Relaxed point defects in CaSnO3 (Pnma)

Each is one defect in a periodic cell, named by the atoms that it adds and removes. Nearby atoms may have rearranged, and its site needn't be the most stable one. Unless it was free, the lattice is the bulk crystal's, which may come from another functional.

One interstitial Sn atom (Ca16O48Sn17, charge +2), loosely relaxed in r2SCAN:
81
Lattice="0 0 11.0263 -5.6838 -7.8943 5.5131 5.6838 -7.8943 5.5131" pbc="T T T"
O 0.217 -1.974 3.235
O 1.729 -4.409 3.806
O -1.082 -4.427 4.41
Ca 0.354 -5.987 5.37
Sn -2.807 -3.973 5.369
Sn -2.885 -7.812 5.484
Ca -0.2 -1.973 5.496
Sn 3.035 -7.786 5.569
O 2.658 -5.881 6.047
O -3.072 -5.87 6.06
O 1.146 -8.36 6.495
O 1.199 -3.515 6.542
O -4.574 -8.229 6.57
O -1.619 -3.481 7.027
O -1.758 -8.266 7.175
O 3.937 -8.112 7.328
O -0.227 -5.912 7.607
Ca 2.578 -9.869 8.086
Ca -3.198 -9.869 8.157
Sn 0.02 -7.864 8.207
Sn 0.078 -3.96 8.18
Sn -5.65 -7.854 8.261
Ca -2.542 -5.878 8.313
Ca 3.205 -5.887 8.301
O 0.209 -9.868 8.691
O 0.252 -1.973 8.702
O 1.7 -12.297 9.288
O -3.955 -7.434 9.319
O 1.701 -7.438 9.287
O 1.704 -4.402 9.322
O -1.098 -4.409 9.836
O -1.1 -12.252 9.88
O -1.1 -7.482 9.88
O 4.602 -7.418 9.925
O -2.609 -9.868 10.365
O 3.089 -9.868 10.401
Ca 0.314 -13.785 10.906
Sn 2.875 -7.869 10.883
Ca 0.314 -5.95 10.906
Sn -2.813 -11.824 10.952
Ca -0.281 -9.87 10.99
Sn -2.812 -7.913 10.953
Sn 2.799 -4.029 10.997
Ca -0.003 -1.972 10.952
Sn -2.648 -4.055 11.08
O -3.025 -5.961 11.558
O 2.611 -5.972 11.573
O 1.253 -11.329 12.106
O 1.25 -8.407 12.102
O -4.488 -8.322 12.052
O 1.109 -3.613 12.083
O 4.061 -8.357 12.544
O -1.652 -11.435 12.582
O -1.656 -8.301 12.585
O -1.745 -3.73 12.839
O -0.133 -13.763 13.195
O -0.133 -5.974 13.195
Sn 2.803 -9.869 13.313
Sn 0.004 -11.822 13.718
Ca -2.985 -9.871 13.707
Sn -5.606 -7.882 13.693
Sn 0.004 -7.916 13.717
Ca -2.479 -5.956 13.813
Ca 3.141 -5.968 13.826
Sn 0.033 -3.988 13.774
O -0.271 -9.869 14.328
O -3.981 -7.439 14.836
O 1.698 -12.144 14.945
O 1.698 -7.592 14.945
O -1.175 -12.243 15.412
O -1.174 -7.496 15.414
O 4.585 -7.432 15.35
Ca 1.378 -9.868 15.7
O -2.867 -9.868 16.072
Ca 0.354 -13.752 16.397
O 3.403 -9.868 16.374
Ca -0.791 -9.866 16.95
O 1.146 -11.375 17.521
O -1.757 -11.469 18.199
O -0.227 -13.823 18.634
Sn 0.02 -11.872 19.232

One interstitial Sn atom (Ca16O48Sn17, charge +3, atomic moments summing to 0.8 μB), loosely relaxed in r2SCAN:
81
Lattice="0 0 11.0263 -5.6838 -7.8943 5.5131 5.6838 -7.8943 5.5131" pbc="T T T"
O 0.226 -1.974 3.241
O 1.722 -4.427 3.81
O -1.07 -4.412 4.417
Ca 0.361 -5.977 5.383
Sn -2.791 -3.993 5.363
Sn -2.884 -7.807 5.485
Sn 3.05 -7.806 5.549
Ca -0.183 -1.973 5.498
O 2.664 -5.899 6.021
O -3.08 -5.86 6.071
O 1.159 -8.355 6.496
O 1.18 -3.537 6.541
O -4.572 -8.218 6.565
O -1.672 -3.452 7.087
O -1.764 -8.251 7.184
O 3.949 -8.157 7.307
O -0.228 -5.903 7.612
Ca 2.567 -9.869 8.127
Ca -3.196 -9.869 8.163
Sn 0.018 -7.858 8.207
Sn 0.079 -3.951 8.198
Sn -5.645 -7.859 8.256
Ca -2.537 -5.877 8.32
Ca 3.19 -5.901 8.279
O 0.198 -9.868 8.678
O 0.283 -1.973 8.712
O 1.701 -12.281 9.297
O 1.702 -7.454 9.296
O -3.961 -7.415 9.323
O 1.718 -4.411 9.319
O -1.085 -4.422 9.837
O -1.086 -12.231 9.897
O -1.085 -7.504 9.899
O 4.614 -7.432 9.932
O -2.636 -9.868 10.377
O 3.084 -9.868 10.455
Ca 0.309 -13.802 10.902
Sn 2.892 -7.849 10.876
Ca 0.31 -5.933 10.902
Sn -2.82 -11.83 10.952
Ca -0.318 -9.87 10.972
Sn -2.82 -7.906 10.952
Sn 2.8 -4.034 10.997
Ca 0.004 -1.973 10.962
Sn -2.634 -4.036 11.061
O -3.021 -5.942 11.534
O 2.603 -5.981 11.584
O -4.506 -8.301 12.051
O 1.112 -3.623 12.079
O 1.295 -11.26 12.158
O 1.294 -8.477 12.158
O -1.657 -11.438 12.581
O 4.01 -8.389 12.603
O -1.66 -8.298 12.583
O -1.733 -3.684 12.818
O -0.138 -13.763 13.193
Sn 2.677 -9.868 13.169
O -0.139 -5.974 13.193
Sn -0.023 -11.83 13.733
Ca -2.994 -9.87 13.709
Sn -5.605 -7.891 13.711
Sn -0.024 -7.907 13.733
Ca 3.146 -5.967 13.834
Ca -2.494 -5.941 13.791
Sn 0.038 -3.983 13.769
O -0.241 -9.869 14.304
O -3.966 -7.43 14.833
O 1.744 -12.046 14.882
O 1.743 -7.69 14.882
O -1.16 -12.246 15.43
O -1.159 -7.492 15.433
O 4.599 -7.419 15.351
Ca 1.341 -9.868 15.744
O -2.86 -9.868 16.077
O 3.415 -9.868 16.199
Ca 0.359 -13.762 16.411
Ca -0.809 -9.866 16.985
O 1.16 -11.38 17.522
O -1.763 -11.483 18.208
O -0.229 -13.833 18.639
Sn 0.018 -11.877 19.232

O in place of one Ca atom (Ca15O49Sn16, charge +2), loosely relaxed in r2SCAN:
80
Lattice="0 0 11.0263 -5.6838 -7.8943 5.5131 5.6838 -7.8943 5.5131" pbc="T T T"
Sn -0.041 -3.943 2.776
O 0.167 -1.958 3.307
O 1.651 -4.354 3.875
O -1.176 -4.4 4.409
Ca 0.299 -5.91 5.447
Sn -2.847 -3.962 5.476
Ca -0.3 -2.045 5.569
O 2.672 -5.924 5.985
O -3.086 -5.922 6.068
O -4.562 -8.317 6.554
O 1.186 -3.569 6.641
O 1.196 -8.242 6.655
O 4.028 -8.244 7.144
O -1.658 -3.517 7.136
O -1.676 -8.3 7.152
O -0.174 -5.912 7.727
Sn -0.006 -11.687 8.244
Ca 2.588 -9.806 8.171
Ca 3.077 -5.999 8.238
Sn 0.025 -0.158 8.245
Ca -3.157 -9.788 8.255
Sn -5.634 -7.865 8.288
Sn -0.007 -7.864 8.297
Ca -2.505 -5.937 8.341
Sn 0.022 -3.967 8.292
O 0.245 -9.804 8.884
O 0.26 -2.039 8.918
O 1.623 -12.337 9.301
O -3.878 -7.598 9.251
O 1.676 -7.441 9.418
O 1.837 -4.371 9.38
O -1.165 -12.36 9.791
O 4.461 -7.499 9.883
O -1.164 -7.482 9.957
O -1.127 -4.364 9.953
O 3.051 -9.869 10.446
O -2.596 -9.885 10.505
Ca 0.288 -13.837 10.92
Sn -2.819 -11.843 11.006
Sn -2.917 -7.858 11.029
Sn 2.82 -7.904 11.047
Ca 0.244 -5.942 10.981
Ca -0.322 -9.76 11.112
Sn 2.752 -3.92 11.146
Ca -0.348 -2.022 11.158
O -3.029 -5.907 11.605
O 2.604 -5.912 11.635
O 1.128 -11.393 11.997
O -4.507 -8.469 12.162
O 1.171 -8.335 12.181
O 1.087 -3.513 12.154
O -1.66 -11.527 12.745
O -1.705 -8.314 12.679
O 4.018 -8.332 12.666
O -1.723 -3.535 12.68
O -0.224 -13.802 13.249
O -0.191 -5.932 13.248
Sn 0.137 -11.873 13.678
Ca -3.091 -9.939 13.678
Ca 2.567 -9.89 13.713
Sn -0.035 -7.92 13.795
Ca -2.519 -5.922 13.851
Ca 3.039 -5.926 13.905
O 0.151 -9.949 14.367
O 1.835 -12.132 14.726
O -4.031 -7.434 14.832
O 1.655 -7.524 14.889
O 4.519 -7.376 15.269
O -1.158 -7.495 15.46
O -2.546 -9.929 15.95
O 3.078 -9.856 15.978
O -0.729 -12.643 16.072
Sn 2.787 -11.865 16.528
Sn -2.861 -7.904 16.525
Sn 2.861 -7.896 16.499
Ca -0.267 -9.712 16.637
O -0.16 -13.682 16.668
O 1.178 -11.236 17.667
O -0.333 -13.695 18.042
O -1.741 -11.329 18.245

O in place of one Ca atom (Ca15O49Sn16, charge -2), loosely relaxed in r2SCAN:
80
Lattice="0 0 11.0263 -5.6838 -7.8943 5.5131 5.6838 -7.8943 5.5131" pbc="T T T"
Sn -0.018 -3.953 2.796
O 0.19 -1.981 3.373
O 1.701 -4.379 3.87
O -1.14 -4.434 4.437
Ca 0.331 -5.957 5.448
Sn -2.824 -3.968 5.511
Ca -0.299 -1.996 5.636
O -3.041 -5.943 6.102
O 2.655 -5.939 6.054
O -4.563 -8.319 6.612
O 1.139 -8.284 6.597
O 1.193 -3.576 6.648
O -1.61 -3.493 7.118
O -1.686 -8.363 7.168
O 3.99 -8.315 7.182
O -0.224 -5.952 7.707
Ca 2.567 -9.879 8.211
Ca -3.16 -9.844 8.246
Sn -0.003 -7.938 8.275
Ca 3.111 -6.047 8.324
Sn 0.002 -3.967 8.303
Ca -2.499 -6 8.357
O 0.212 -9.906 8.836
O 0.24 -1.987 8.861
O -3.877 -7.624 9.257
O 1.72 -12.301 9.365
O 1.661 -7.514 9.398
O 1.61 -4.474 9.433
O -1.135 -12.269 9.913
O -1.165 -7.522 9.923
O 4.45 -7.498 9.872
O -1.1 -4.358 9.992
O -2.628 -9.88 10.49
O 3.069 -9.887 10.479
Ca 0.319 -13.835 10.898
Sn -2.803 -11.852 11.041
Sn -2.91 -7.878 11.037
Ca 0.222 -5.999 10.97
Ca -0.319 -9.876 11.104
Sn 2.864 -7.883 11.055
Sn 2.714 -3.981 11.135
Ca -0.344 -1.973 11.117
O -2.915 -5.934 11.591
O 2.496 -5.95 11.709
O 1.16 -11.427 12.057
O 1.155 -8.36 12.127
O -4.459 -8.482 12.199
O 1.11 -3.443 12.199
O -1.585 -11.401 12.655
O 4.014 -8.352 12.695
O -1.689 -8.314 12.69
O -1.685 -3.537 12.697
O -0.202 -13.821 13.184
O -0.204 -5.935 13.256
Ca -3.087 -9.925 13.714
Ca 2.578 -9.907 13.713
Sn 0.008 -15.764 13.844
Sn 0.14 -11.899 13.77
Sn -5.648 -7.897 13.755
Sn 0.013 -7.922 13.787
Ca -2.527 -5.944 13.848
Ca 3.196 -5.932 13.906
O 0.224 -9.889 14.335
O 2.023 -12.091 14.62
O -3.964 -7.478 14.89
O 1.706 -7.475 14.881
O -1.654 -12.378 15.228
O -1.134 -7.513 15.464
O 4.556 -7.52 15.452
O -0.266 -12.221 15.768
O -2.646 -9.911 16.006
O 3.059 -9.878 15.985
Sn 2.798 -11.89 16.517
Sn 2.855 -7.922 16.534
Ca -0.29 -9.914 16.616
Sn -2.85 -7.93 16.551
O 1.277 -11.267 17.728
O -1.704 -11.431 18.203
O -0.204 -13.842 18.843
Sn 0.035 -11.889 19.235

O in place of one Ca atom (Ca15O49Sn16, charge -4), loosely relaxed in r2SCAN:
80
Lattice="0 0 11.0263 -5.6838 -7.8943 5.5131 5.6838 -7.8943 5.5131" pbc="T T T"
Sn -0.033 -3.922 2.78
O 0.157 -2 3.359
O 1.702 -4.327 3.868
O -1.187 -4.386 4.46
Ca 0.313 -5.927 5.41
Sn 2.831 -7.921 5.545
Ca -0.339 -1.931 5.612
O -3.113 -5.924 6.075
O 2.618 -5.923 6.093
O -4.664 -8.344 6.503
O 1.081 -8.269 6.591
O 1.084 -3.564 6.595
O -1.691 -8.434 7.108
O -1.685 -3.394 7.101
O 3.97 -8.285 7.205
O -0.36 -5.919 7.641
Ca 2.52 -9.885 8.137
Ca -3.141 -9.938 8.291
Sn -5.659 -7.887 8.305
Sn -0.062 -7.877 8.261
Sn -0.066 -3.963 8.26
Ca -2.741 -5.933 8.398
Ca 3.214 -5.917 8.391
O 0.164 -9.87 8.822
O 0.161 -1.967 8.826
O -3.784 -7.91 9.038
O 1.648 -7.448 9.329
O 1.654 -4.381 9.318
O 1.691 -12.259 9.353
O -1.191 -12.235 9.915
O -1.184 -7.494 9.91
O 4.467 -7.525 9.864
O -1.171 -4.334 9.924
O 3.011 -9.855 10.425
O -4.017 -5.917 10.417
O -2.69 -9.843 10.571
Ca 0.259 -13.798 10.901
Sn 2.816 -7.868 10.993
Sn -3.007 -7.614 11.02
Sn -3.006 -4.222 11.014
Sn 2.819 -3.977 10.988
Sn -2.856 -11.819 11.055
Sn 2.774 -11.8 11.056
Ca -0.429 -9.777 11.098
Ca 0.082 -5.923 11.106
Ca -0.425 -2.074 11.104
O 2.523 -5.922 11.578
O -2.151 -5.923 11.933
O 0.995 -11.433 11.99
O 1.136 -8.324 12.125
O 1.133 -3.538 12.122
O -4.485 -8.411 12.201
O -1.715 -11.472 12.721
O -1.672 -8.391 12.695
O 3.967 -8.29 12.663
O -1.673 -3.466 12.692
O -0.143 -13.823 13.191
O 0.014 -5.927 13.46
Ca -3.169 -9.871 13.644
Sn 0.033 -11.86 13.818
Ca 2.551 -9.797 13.813
Sn -0.034 -7.931 13.803
Ca 3.087 -5.925 13.834
Ca -2.46 -5.919 14.073
O 0.166 -9.852 14.384
O 1.916 -11.836 14.527
O -4 -7.465 14.875
O 1.71 -7.534 14.889
O -1.211 -12.223 15.377
O 4.497 -7.498 15.439
O -1.184 -7.469 15.485
O -2.667 -9.884 15.933
O 2.993 -9.902 16.088
Ca -0.338 -9.903 16.634
Sn -2.912 -7.94 16.565
O 1.195 -11.323 17.707
O -1.715 -11.441 18.169
O -0.274 -13.815 18.877
Sn -0.014 -15.762 19.267
Sn -0.014 -11.867 19.259

O in place of one Ca atom (Ca15O49Sn16, charge +1, atomic moments summing to 0.9 μB), loosely relaxed in r2SCAN:
80
Lattice="0 0 11.0263 -5.6838 -7.8943 5.5131 5.6838 -7.8943 5.5131" pbc="T T T"
Sn -0.03 -3.946 2.778
O 0.173 -1.964 3.321
O 1.659 -4.361 3.884
O -1.172 -4.397 4.416
Ca 0.304 -5.924 5.443
Ca -0.311 -2.043 5.577
O 2.677 -5.931 6.001
O -3.079 -5.93 6.062
O -4.562 -8.321 6.562
O 1.185 -8.239 6.637
O 1.184 -3.568 6.639
O -1.678 -8.305 7.15
O 4.036 -8.261 7.124
O -1.657 -3.523 7.137
O -0.185 -5.914 7.72
Sn 0.004 -11.7 8.224
Ca 2.592 -9.803 8.168
Sn 0.017 -0.14 8.226
Ca -3.16 -9.789 8.26
Sn -5.649 -7.868 8.3
Sn -0.004 -7.872 8.29
Ca 3.1 -6.002 8.267
Ca -2.508 -5.94 8.336
Sn 0.023 -3.966 8.294
O 0.245 -9.812 8.882
O 0.253 -2.027 8.907
O 1.624 -12.344 9.309
O -3.876 -7.6 9.252
O 1.667 -7.443 9.409
O 1.824 -4.372 9.376
O -1.156 -12.349 9.799
O -1.162 -7.492 9.948
O 4.439 -7.475 9.856
O -1.116 -4.361 9.957
O 3.045 -9.877 10.445
O -2.596 -9.889 10.514
Ca 0.294 -13.83 10.924
Sn -2.814 -11.851 11.017
Sn 2.829 -11.854 10.996
Sn 2.826 -7.895 11.04
Sn -2.912 -7.85 11.033
Ca 0.23 -5.951 10.993
Ca -0.316 -9.784 11.114
Sn 2.766 -3.947 11.144
Ca -0.346 -2.029 11.157
O -2.96 -5.913 11.62
O 2.555 -5.923 11.653
O 1.125 -11.411 12.027
O -4.503 -8.469 12.158
O 1.171 -8.36 12.173
O 1.105 -3.502 12.163
O -1.697 -8.33 12.681
O 4.013 -8.347 12.663
O -1.705 -3.525 12.684
O -1.662 -11.53 12.763
O -0.211 -13.808 13.235
O -0.188 -5.936 13.263
Sn 0.128 -11.888 13.724
Ca -3.102 -9.936 13.678
Ca 2.564 -9.903 13.706
Sn -0.023 -7.929 13.79
Ca -2.513 -5.923 13.854
Ca 3.051 -5.918 13.892
O 0.159 -9.949 14.378
O 1.848 -12.143 14.735
O -4.033 -7.437 14.826
O 1.664 -7.516 14.884
O 4.523 -7.359 15.26
O -1.159 -7.503 15.454
O -2.56 -9.934 15.949
O -0.833 -12.524 15.991
O 3.086 -9.86 15.963
Sn 2.787 -11.874 16.541
Sn -2.864 -7.915 16.523
Sn 2.864 -7.904 16.496
O -0.194 -13.59 16.633
Ca -0.273 -9.746 16.645
O 1.206 -11.215 17.68
O -0.343 -13.64 18.038
O -1.744 -11.316 18.256

O in place of one Ca atom (Ca15O49Sn16, charge -1, atomic moments summing to 0.9 μB), loosely relaxed in r2SCAN:
80
Lattice="0 0 11.0263 -5.6838 -7.8943 5.5131 5.6838 -7.8943 5.5131" pbc="T T T"
Sn -0.023 -3.949 2.798
O 0.181 -1.972 3.372
O 1.709 -4.356 3.865
O -1.124 -4.422 4.442
Ca 0.327 -5.955 5.438
Sn -2.807 -3.961 5.489
Ca -0.3 -1.99 5.632
O 2.658 -5.938 6.011
O -3.042 -5.942 6.077
O -4.552 -8.33 6.601
O 1.163 -8.257 6.615
O 1.187 -3.574 6.646
O -1.628 -3.511 7.13
O -1.678 -8.352 7.168
O 3.993 -8.297 7.182
O -0.196 -5.938 7.716
Ca 2.573 -9.884 8.199
Ca -3.156 -9.839 8.266
Sn 0.007 -7.917 8.284
Ca -2.498 -5.989 8.339
Ca 3.099 -6.032 8.253
Sn 0.018 -3.962 8.303
O 0.224 -9.89 8.811
O 0.224 -1.987 8.855
O 1.739 -12.287 9.337
O -3.876 -7.613 9.254
O 1.662 -7.473 9.406
O 1.722 -4.411 9.407
O -1.164 -7.543 9.926
O 4.457 -7.482 9.882
O -1.112 -12.228 9.951
O -1.092 -4.364 9.974
O -2.623 -9.88 10.52
O 3.08 -9.871 10.464
Ca 0.334 -13.848 10.865
Sn -2.807 -11.846 11.05
Sn -2.921 -7.871 11.033
Ca 0.18 -6.014 11.005
Ca -0.32 -9.834 11.053
Sn 2.848 -7.872 11.055
Ca -0.35 -1.961 11.112
Sn 2.678 -3.98 11.181
O -2.909 -5.93 11.579
O 2.421 -5.948 11.751
O 1.16 -11.388 11.981
O 1.144 -8.374 12.124
O -4.473 -8.469 12.189
O 1.079 -3.417 12.204
O -1.684 -8.32 12.681
O 4.002 -8.336 12.692
O -1.694 -3.541 12.689
O -1.663 -11.491 12.785
O -0.187 -13.817 13.174
O -0.219 -5.939 13.282
Sn 0.182 -11.878 13.649
Ca -3.122 -9.89 13.708
Ca 2.603 -9.889 13.717
Sn -5.655 -7.895 13.744
Sn 0.015 -15.764 13.839
Sn 0.013 -7.931 13.784
Ca -2.537 -5.954 13.837
Ca 3.187 -5.93 13.923
O 0.243 -9.912 14.339
O 1.962 -12.125 14.639
O -3.95 -7.518 14.878
O 1.709 -7.499 14.875
O 4.564 -7.529 15.447
O -1.119 -7.552 15.479
O -1.5 -12.857 15.588
O -0.421 -12.05 15.648
O -2.587 -9.969 15.983
O 3.058 -9.887 15.988
Sn 2.795 -11.891 16.515
Sn -2.845 -7.944 16.55
Sn 2.863 -7.925 16.524
Ca -0.28 -9.808 16.651
O 1.232 -11.279 17.683
O -1.713 -11.436 18.215
O -0.205 -13.831 18.858
Sn 0.038 -11.876 19.242

O in place of one Ca atom (Ca15O49Sn16, charge -3, atomic moments summing to 0.9 μB), loosely relaxed in r2SCAN:
80
Lattice="0 0 11.0263 -5.6838 -7.8943 5.5131 5.6838 -7.8943 5.5131" pbc="T T T"
Sn -0.037 -3.93 2.762
O 0.157 -2.001 3.346
O 1.684 -4.356 3.852
O -1.197 -4.388 4.433
Ca 0.296 -5.925 5.421
Sn -2.905 -7.929 5.538
Sn 2.823 -7.906 5.523
Sn 2.82 -3.94 5.521
Ca -0.347 -1.938 5.604
O -3.094 -5.923 6.087
O 2.609 -5.923 6.091
O -4.65 -8.323 6.528
O 1.083 -8.272 6.579
O 1.085 -3.568 6.582
O -1.696 -8.415 7.117
O -1.694 -3.425 7.115
O 3.958 -8.27 7.193
O -0.347 -5.921 7.663
Ca 2.519 -9.85 8.165
Ca -3.162 -9.904 8.255
Sn -5.68 -7.892 8.303
Sn -0.054 -7.887 8.255
Sn -0.055 -3.956 8.254
Ca -2.685 -5.927 8.419
Ca 3.201 -5.921 8.384
O 0.172 -9.873 8.82
O 0.169 -1.971 8.822
O -3.821 -7.84 9.098
O 1.65 -7.457 9.332
O 1.651 -4.383 9.33
O 1.675 -12.265 9.37
O -1.186 -12.246 9.916
O -1.183 -7.503 9.909
O 4.47 -7.531 9.876
O -1.18 -4.338 9.911
O 3.004 -9.86 10.443
O -2.671 -9.862 10.523
O -3.892 -5.92 10.658
Ca 0.26 -13.81 10.922
Sn 2.818 -7.868 11.003
Sn -2.947 -7.771 11.027
Ca 0.129 -5.922 11.033
Sn 2.819 -3.977 11.003
Sn 2.78 -11.81 11.052
Ca -0.388 -9.823 11.089
Ca -0.387 -2.026 11.09
O 2.517 -5.923 11.587
O -2.198 -5.926 11.889
O 1.026 -11.43 12.032
O 1.128 -8.325 12.117
O 1.127 -3.527 12.117
O -4.477 -8.441 12.2
O -1.725 -11.474 12.704
O -1.681 -8.414 12.665
O 3.966 -8.302 12.668
O -1.681 -3.439 12.666
O -0.148 -13.819 13.217
O -0.107 -5.925 13.361
Ca -3.168 -9.897 13.677
Sn 0.006 -11.849 13.815
Ca 2.526 -9.831 13.773
Sn -0.038 -7.92 13.785
Ca 3.121 -5.924 13.839
Ca -2.504 -5.921 14.071
O 0.16 -9.848 14.371
O 1.867 -11.9 14.605
O -4.011 -7.467 14.887
O 1.686 -7.496 14.876
O -1.216 -12.211 15.385
O 4.5 -7.489 15.433
O -1.196 -7.462 15.459
O -2.679 -9.88 15.955
O 3.014 -9.878 16.039
Sn 2.737 -11.969 16.538
Ca -0.347 -9.903 16.629
O 1.205 -11.297 17.71
O -1.717 -11.433 18.178
O -0.255 -13.816 18.853
Sn -0.01 -15.765 19.259
Sn -0.011 -11.867 19.255

O in place of one Sn atom (Ca16O49Sn15, charge +2, atomic moments summing to 3.4 μB), loosely relaxed in r2SCAN:
80
Lattice="0 0 11.0263 -5.6838 -7.8943 5.5131 5.6838 -7.8943 5.5131" pbc="T T T"
O 0.474 -2.27 3.54
O 1.63 -4.44 3.877
O -1.225 -4.448 4.341
Ca 0.237 -5.848 5.464
Sn 2.844 -3.967 5.481
Ca -0.282 -2 5.676
O 2.611 -5.961 6.064
O -3.077 -5.904 6.077
O -4.442 -8.354 6.606
O 1.254 -8.364 6.635
O 1.173 -3.561 6.615
O -1.611 -8.287 7.115
O -1.658 -3.512 7.121
O 4.018 -8.188 7.641
O -0.179 -5.917 7.737
Ca 2.441 -9.973 8.183
Ca -3.148 -9.678 8.193
Sn 0.019 -7.891 8.27
Ca -2.544 -5.931 8.339
Ca 3.077 -5.844 8.33
Sn -0.008 -3.941 8.27
O 4.942 -8.16 8.628
O 0.181 -9.879 8.796
O 0.178 -1.959 8.798
O 1.668 -12.229 9.353
O 1.704 -7.47 9.357
O -3.898 -7.43 9.377
O 1.698 -4.308 9.359
O 4.509 -7.393 9.715
O -1.163 -12.326 9.912
O -1.167 -4.348 9.91
O -1.095 -7.51 9.951
O 3.131 -9.844 10.393
O -2.606 -9.905 10.463
Ca 0.317 -13.862 10.922
Ca 0.299 -5.886 10.878
Sn 2.833 -11.832 11.008
Sn 2.728 -7.951 11.046
Sn -2.813 -7.913 11.028
Sn -2.829 -3.938 11.032
Ca -0.317 -9.9 11.06
Ca -0.258 -1.951 11.098
O 2.676 -5.96 11.498
O -3.029 -5.912 11.592
O 1.1 -8.385 12.116
O -4.545 -8.299 12.103
O 1.119 -3.592 12.081
O 1.198 -11.325 12.154
O 3.996 -8.313 12.616
O -1.681 -11.5 12.69
O -1.719 -8.406 12.696
O -1.656 -3.408 12.656
O -0.372 -13.62 13.091
O -0.286 -5.966 13.104
Ca -3.177 -9.907 13.706
Ca 2.582 -9.885 13.703
Sn -0.041 -7.901 13.748
Sn -0.03 -4.059 13.72
Sn 0.036 -11.739 13.826
Ca 3.147 -5.851 13.761
Ca -2.593 -5.928 13.857
O 0.258 -9.818 14.43
O 1.686 -7.4 14.742
O 1.712 -12.256 14.879
O -4.018 -7.459 14.888
O -1.125 -7.427 15.42
O -1.118 -12.242 15.469
O 4.544 -7.53 15.499
O -2.642 -9.846 15.977
O 3.099 -9.82 16.024
Ca 0.392 -13.853 16.377
Sn 2.731 -7.855 16.371
Sn -2.835 -11.828 16.539
Sn -2.785 -7.853 16.506
Ca -0.31 -9.877 16.674
O 1.153 -11.434 17.635
O -1.751 -11.418 18.234
O -0.22 -13.826 18.69
Sn -0.005 -15.777 19.275
Sn -0.034 -11.862 19.276

O in place of one Sn atom (Ca16O49Sn15, charge +4, atomic moments summing to 1.6 μB), loosely relaxed in r2SCAN:
80
Lattice="0 0 11.0263 -5.6838 -7.8943 5.5131 5.6838 -7.8943 5.5131" pbc="T T T"
O 0.267 -2.034 3.419
O 1.593 -4.369 3.826
O -1.223 -4.36 4.388
Sn 2.783 -3.998 5.417
Ca 0.23 -5.817 5.459
Ca -0.292 -2.023 5.654
O 2.557 -5.968 6.031
O -3.164 -5.92 6.109
O -4.375 -8.553 6.521
O 1.202 -3.548 6.636
O 1.28 -8.37 6.665
O -1.619 -8.278 7.103
O -1.669 -3.543 7.165
O 4.159 -8.316 7.549
O -0.144 -5.916 7.74
Ca 2.441 -9.941 8.211
Ca -3.138 -9.749 8.237
Sn 0.005 -7.891 8.263
Ca -2.455 -5.886 8.318
Ca 2.977 -5.91 8.338
Sn 0.002 -3.94 8.283
O 5.166 -8.166 8.463
O 0.153 -9.866 8.789
O 0.167 -1.959 8.783
O -3.642 -7.615 9.302
O 1.721 -4.28 9.342
O 1.611 -12.204 9.437
O 1.682 -7.499 9.371
O 4.683 -7.551 9.622
O -1.216 -12.32 9.878
O -1.204 -7.471 9.905
O -1.158 -4.349 9.931
O 3.085 -9.842 10.438
O -2.585 -9.93 10.567
Ca 0.277 -13.822 10.818
Ca 0.292 -5.887 10.925
Sn 2.811 -11.823 11.063
Ca -0.267 -9.929 11.056
Sn 2.72 -7.95 11.05
Sn -2.834 -3.981 11.06
Ca -0.329 -2.003 11.063
Sn -2.779 -7.934 11.16
O 2.723 -5.956 11.441
O -3.028 -5.95 11.667
O -4.578 -8.272 12.063
O 1.056 -8.312 12.092
O 1.108 -3.603 12.073
O 1.236 -11.264 12.278
O -1.576 -11.754 12.616
O 4.027 -8.28 12.579
O -1.661 -8.528 12.744
O -1.704 -3.419 12.676
O -0.805 -13.07 12.765
O -0.304 -5.926 13.146
Ca -3.22 -9.926 13.746
Ca 2.651 -9.789 13.704
Ca 3.115 -5.83 13.727
Sn -0.058 -3.981 13.724
Sn -0.025 -7.868 13.77
Ca -2.594 -5.837 13.912
Sn 0.169 -11.684 13.98
O 0.302 -9.781 14.513
O 1.736 -7.423 14.704
O -3.976 -7.464 14.847
O 1.704 -12.467 14.96
O -1.123 -12.298 15.422
O -1.108 -7.369 15.428
O 4.563 -7.587 15.533
O 3.045 -9.864 16.015
O -2.622 -9.836 15.972
Sn 2.727 -7.874 16.367
Ca 0.349 -13.848 16.531
Sn -2.836 -11.813 16.525
Sn -2.761 -7.835 16.474
Ca -0.309 -9.848 16.745
O 1.133 -11.473 17.64
O -1.747 -11.426 18.206
O -0.234 -13.823 18.77
Sn 0.002 -15.781 19.288
Sn -0.051 -11.843 19.283
